Relaxed structures from a DFT study of a vacancy of Ti in TiC (Fm-3m)

They can include metastable forms and reference structures, such as a clean host or a free molecule. Learned potentials proposed many of the starting structures, and made any amorphous part.

A periodic cell (C64Ti63), relaxed in PBEsol:
127
Lattice="0 8.5862 8.5862 8.5862 0 8.5862 8.5862 8.5862 0" pbc="T T T"
Ti 2.124 2.125 -0.001
Ti 4.295 4.294 -0.001
Ti 6.465 6.464 -0.001
Ti 2.124 0.001 2.122
Ti 0.001 2.125 2.122
C 2.14 2.14 2.138
Ti 4.292 2.147 2.145
Ti 2.148 4.292 2.145
C 4.295 4.294 2.146
Ti 6.442 4.297 2.145
Ti 4.297 6.442 2.145
C 6.449 6.449 2.138
Ti 8.588 6.464 2.123
Ti 6.465 8.588 2.123
C 8.588 8.588 2.203
Ti 4.295 0.001 4.292
Ti 2.147 2.147 4.29
C 4.295 2.148 4.292
Ti 6.442 2.147 4.295
Ti 0.002 4.295 4.292
C 2.148 4.295 4.292
Ti 4.295 4.294 4.292
C 6.441 4.294 4.292
Ti 8.588 4.294 4.292
Ti 2.148 6.442 4.295
C 4.295 6.441 4.292
Ti 6.442 6.441 4.29
C 8.588 6.44 4.296
Ti 4.295 8.588 4.292
C 6.44 8.588 4.296
Ti 8.588 8.588 4.295
C 10.736 8.588 4.296
C 8.588 10.736 4.296
Ti 4.297 2.148 6.439
C 6.449 2.14 6.447
Ti 2.148 4.297 6.439
C 4.295 4.295 6.439
Ti 6.442 4.292 6.439
C 8.588 4.298 6.437
C 2.14 6.449 6.447
Ti 4.292 6.442 6.439
C 6.439 6.439 6.437
Ti 8.588 6.435 6.433
C 10.736 6.439 6.437
C 4.298 8.588 6.438
Ti 6.435 8.588 6.433
C 8.588 8.588 6.443
Ti 10.74 8.588 6.433
C 12.877 8.588 6.438
C 6.439 10.736 6.437
Ti 8.588 10.74 6.433
C 10.736 10.736 6.437
C 8.588 12.877 6.438
Ti 6.465 0.002 6.462
Ti 8.588 2.125 6.462
Ti 0.002 6.464 6.462
Ti 2.125 8.588 6.462
Ti 6.465 2.125 8.585
C 8.588 2.206 8.585
Ti 4.295 4.295 8.585
C 6.44 4.298 8.585
Ti 8.588 4.297 8.585
C 10.736 4.298 8.585
C 4.298 6.44 8.585
Ti 6.435 6.435 8.585
C 8.588 6.445 8.585
Ti 10.74 6.435 8.585
C 12.877 6.44 8.585
Ti 2.125 6.464 8.585
C 2.205 8.588 8.585
Ti 4.297 8.588 8.585
C 6.445 8.588 8.585
Ti 8.588 8.588 8.585
C 10.731 8.588 8.585
Ti 12.878 8.588 8.585
C 14.97 8.588 8.586
C 4.298 10.735 8.585
Ti 6.435 10.74 8.585
C 8.588 10.73 8.585
Ti 10.74 10.74 8.585
C 12.877 10.735 8.585
C 6.44 12.877 8.585
Ti 8.588 12.878 8.585
C 10.736 12.877 8.585
C 8.588 14.969 8.586
Ti 6.442 4.292 10.732
C 8.588 4.298 10.733
Ti 4.292 6.442 10.732
C 6.439 6.439 10.734
Ti 8.588 6.435 10.738
C 10.736 6.439 10.734
C 4.298 8.588 10.733
Ti 6.435 8.588 10.738
C 8.588 8.588 10.728
Ti 10.74 8.588 10.738
C 12.877 8.588 10.733
C 6.439 10.736 10.734
Ti 8.588 10.74 10.738
C 10.736 10.736 10.734
Ti 12.883 10.734 10.732
C 15.035 10.726 10.724
C 8.588 12.877 10.733
Ti 10.734 12.883 10.732
C 12.881 12.881 10.732
C 10.726 15.035 10.724
Ti 6.442 6.442 12.881
C 8.588 6.44 12.875
C 6.44 8.588 12.875
Ti 8.588 8.588 12.876
C 10.736 8.588 12.875
C 8.588 10.736 12.875
Ti 10.734 10.734 12.881
C 12.881 10.734 12.879
Ti 15.028 10.734 12.876
C 10.734 12.881 12.879
Ti 12.881 12.881 12.879
C 15.027 12.881 12.879
Ti 10.734 15.028 12.876
C 12.881 15.027 12.879
C 8.588 8.588 14.967
C 10.726 10.726 15.033
Ti 12.878 10.734 15.026
Ti 10.734 12.878 15.025
C 12.881 12.881 15.025
Ti 15.028 12.883 15.026
Ti 12.883 15.028 15.026
C 15.035 15.035 15.033
